Relaxed point defects in Th2C (P-3m1)

Each is one defect in a periodic cell, named by the atoms that it adds and removes. Nearby atoms may have rearranged, and its site needn't be the most stable one. Unless it was free, the lattice is the bulk crystal's, which may come from another functional.

O in place of one C atom (C15OTh32), relaxed in r2SCAN:
48
Lattice="-7.4554 -6.4037 6.2292 7.4554 6.4109 6.2366 14.9109 25.6292 0.0149" pbc="T T T"
C 9.323 16.024 0.017
C 13.054 22.435 0.018
Th -3.722 -2.133 4.763
Th -1.857 1.073 4.76
Th 0.005 4.278 4.764
Th 3.735 4.28 4.762
Th 1.871 7.481 4.772
Th 5.576 7.492 4.776
Th 3.732 10.681 4.77
Th 7.461 10.682 4.761
Th 5.599 13.889 4.776
Th 9.322 13.89 4.776
Th 7.461 17.057 4.786
Th 11.186 17.095 4.77
Th 9.345 20.307 4.783
Th 13.05 20.296 4.779
Th 14.916 23.499 4.774
Th 16.778 26.703 4.775
O -7.45 -6.4 6.231
C -5.588 -3.203 6.23
C -3.713 0.007 6.235
C -1.857 3.206 6.231
C 1.868 3.207 6.231
C 0.005 6.414 6.239
C 3.742 6.414 6.238
C 5.598 9.611 6.237
C 7.46 12.821 6.242
C 9.323 16.031 6.248
C 11.179 19.229 6.245
C 14.916 25.636 6.25
C 18.634 25.636 6.25
C 13.054 22.435 6.253
Th -1.857 -1.06 7.71
Th 0.005 2.143 7.711
Th 1.871 5.347 7.705
Th 5.577 5.335 7.7
Th 3.735 8.547 7.715
Th 7.461 8.586 7.699
Th 5.6 11.753 7.708
Th 9.322 11.753 7.708
Th 7.461 14.961 7.723
Th 11.189 14.961 7.714
Th 9.345 18.15 7.708
Th 13.05 18.161 7.713
Th 11.186 21.361 7.722
Th 14.916 21.364 7.721
Th 16.778 24.569 7.725
Th 18.643 27.775 7.722
